Relaxed structures from a DFT study of the aqueous cleavage of the Si-O bond of Si(OH)F2-OSiH3 (a cluster model of SiO2) by F⁻; no further explicit waters

They can include metastable forms and fragments. Learned potentials proposed many of the starting structures.

The reactants' complex (3 F, 4 H, 2 O and 2 Si atoms, charge -1, singlet), relaxed in B3LYP-D4 in a continuum of water:
11
pbc="F F F"
O -1.837 0.765 0.152
Si -0.59 1.235 -0.669
F -0.155 2.753 -0.326
F -0.891 1.334 -2.254
O 0.759 0.35 -0.53
Si 1.479 -0.979 0.134
F -1.967 -1.103 1.59
H -1.901 -0.259 0.938
H 2.868 -1.03 -0.375
H 0.749 -2.203 -0.27
H 1.487 -0.863 1.61

The products' complex (3 F, 4 H, 2 O and 2 Si atoms, charge -1, singlet), relaxed in B3LYP-D4 in a continuum of water:
11
pbc="F F F"
O 0.369 -0.017 1.749
Si -0.741 1.057 1.646
F -1.859 1.021 2.806
F -0.242 2.59 1.689
O 1.306 -1.293 -0.298
Si 0.612 -0.96 -1.751
F -1.618 1.006 0.293
H 0.946 -0.802 0.514
H -0.798 -1.429 -1.817
H 1.402 -1.671 -2.786
H 0.624 0.498 -2.045

An intermediate (3 F, 4 H, 2 O and 2 Si atoms, charge -1, singlet), relaxed in B3LYP-D4 in a continuum of water:
11
pbc="F F F"
O 0.531 -0.928 -2.101
Si 0.003 -1.079 -0.524
F 0.325 -2.447 0.336
F -1.426 -1.795 -1.088
O -0.859 0.119 0.243
Si -0.443 1.456 1.109
F 1.495 -0.425 0.061
H 1.412 -0.533 -2.172
H 0.278 1.103 2.357
H 0.392 2.386 0.309
H -1.707 2.144 1.47
